Computed properties of SrPt2In3 (Cmcm)

The starting structure is a guess, made by putting other elements into a known structure and scaling its cell.

Method
Our DFT code relaxed the cell in r2SCAN, with our DFT code's soft PAW datasets, plane waves to 500 eV, Gaussian smearing of 0.1 eV. That geometry also served for the hybrid HSE06 (our DFT code). A copy was also relaxed with PBEsol (our DFT code).

Computing times, on virtual CPUs of a shared AMD EPYC server
Method | k-points | One run
r2SCAN (our DFT code) | 5×5×5 | 93 s on 1 CPU
r2SCAN (VASP) | 5×5×5 | not given
PBEsol (our DFT code) | 5×5×5 | 64 s on 1 CPU
r2SCAN+SOC (our DFT code) | 5×5×5 | 96 s on 2 CPUs
HSE06 (our DFT code) | 5×5×5 | 58 s on 8 CPUs
One run is the wall time to compute the 12-atom cell from scratch, at fixed geometry with those k-points, plus any analysis of its bands, orbitals and charges, which differs between methods.

HSE06 tends to make a metal's bands too wide and its moments too large, so a GGA is often nearer to measurement. The density of states is a broadened average over interpolated bands, and can be 20% or more from the value at the Fermi level itself.

Structure
The crystal is orthorhombic (Cmcm). Its primitive cell in fractional coordinates:
a, b, c = 6.864, 6.864, 5.811 Å; α, β, γ = 90°, 90°, 82.02°
Sr 0.8681 0.1319 0.25
Sr 0.1319 0.8681 0.75
In 0.4891 0.5109 0.25
In 0.5109 0.4891 0.75
In 0.3994 0.9439 0.25
In 0.6006 0.0561 0.75
In 0.9439 0.3994 0.75
In 0.0561 0.6006 0.25
Pt 0.2716 0.2716 0
Pt 0.7284 0.7284 0
Pt 0.7284 0.7284 0.5
Pt 0.2716 0.2716 0.5

Properties
Property | Method and value
Formation energy (eV/atom) | r2SCAN gives −0.668, PBEsol gives −0.574
Volume per atom (Å³) | r2SCAN gives 22.59, PBEsol gives 21.89
Bulk modulus (GPa) | PBEsol gives 80
Density of states within 0.4 eV of E_F (states/eV per atom) | r2SCAN gives 0.34, HSE06 gives 0.29, PBEsol gives 0.35
Shear modulus (GPa) | PBEsol gives 33
Debye temperature from elasticity (K) | PBEsol gives 212

It has no band gap in r2SCAN, and the states at the Fermi level are mainly In p and Pt d. It has none in HSE06 either.

Stability
At 0 K, PBEsol finds no imaginary vibration at the zone centre.